Relaxed surfaces of CsCe12O24 (P2/m)

Miller indices refer to the conventional cell with roughly a = 6.6 Å, b = 3.8 Å, c = 22.2 Å, beta = 90.1°. A slab's termination, or an adsorbate's site, needn't be the most stable one. Unless it was free, the lattice is the bulk crystal's, which may come from another functional.

A (001) slab (24 Ce, 2 Cs and 48 O atoms, net moment 1.7 μB), relaxed in r2SCAN:
74
Lattice="7.5803 0 0 3.771 6.5757 0 0 0 39.1231" pbc="T T F"
Cs 11.278 6.533 8.47
O 1.707 0.989 10.597
O 5.712 0.989 10.596
O 3.699 4.463 10.596
O 7.488 4.338 10.747
Ce 3.7 2.144 11.544
Ce 7.491 2.155 11.63
Ce 5.596 5.427 11.63
Ce 9.37 5.428 11.629
O 5.56 3.221 12.345
O 9.419 3.222 12.344
O 7.481 6.568 12.344
O 11.27 6.529 12.428
O 7.49 2.167 13.938
O 5.606 5.419 13.938
O 9.355 5.419 13.938
O 3.7 2.143 13.956
Ce 5.585 3.235 14.779
Ce 9.389 3.235 14.778
Ce 7.477 6.535 14.778
Ce 11.267 6.527 14.781
O 1.799 1.042 15.561
O 5.607 1.042 15.561
O 3.693 4.345 15.561
O 7.484 4.335 15.577
O 5.582 3.234 17.153
O 9.386 3.233 17.154
O 7.474 6.534 17.154
O 11.265 6.526 17.163
Ce 1.805 1.046 17.969
Ce 5.595 1.045 17.97
Ce 3.69 4.334 17.97
Ce 7.481 4.334 17.962
O 3.698 2.142 18.773
O 7.485 2.145 18.766
O 5.585 5.426 18.766
O 9.369 5.428 18.764
O 1.801 1.043 20.35
O 5.594 1.04 20.357
O 3.685 4.335 20.357
O 7.481 4.333 20.359
Ce 3.694 2.14 21.154
Ce 7.484 2.14 21.154
Ce 5.58 5.427 21.154
Ce 9.369 5.427 21.161
O 5.585 3.235 21.96
O 9.376 3.227 21.969
O 7.464 6.528 21.969
O 11.268 6.527 21.97
O 9.366 5.426 23.546
O 3.7 2.143 23.562
O 7.472 2.144 23.562
O 5.577 5.416 23.562
Ce 5.583 3.234 24.342
Ce 9.373 3.226 24.345
Ce 7.461 6.526 24.345
Ce 11.265 6.526 24.344
O 1.799 1.042 25.167
O 5.589 1.018 25.185
O 3.664 4.342 25.185
O 7.495 4.342 25.186
O 5.58 3.232 26.696
O 9.369 3.193 26.779
O 7.431 6.539 26.779
O 11.29 6.54 26.778
Ce 5.588 1.031 27.493
Ce 3.674 4.334 27.493
Ce 7.48 4.333 27.494
Ce 1.798 1.042 27.579
O 9.362 5.423 28.376
O 3.791 2.196 28.526
O 7.367 2.197 28.527
O 5.571 5.298 28.527
Cs 5.572 3.228 30.653
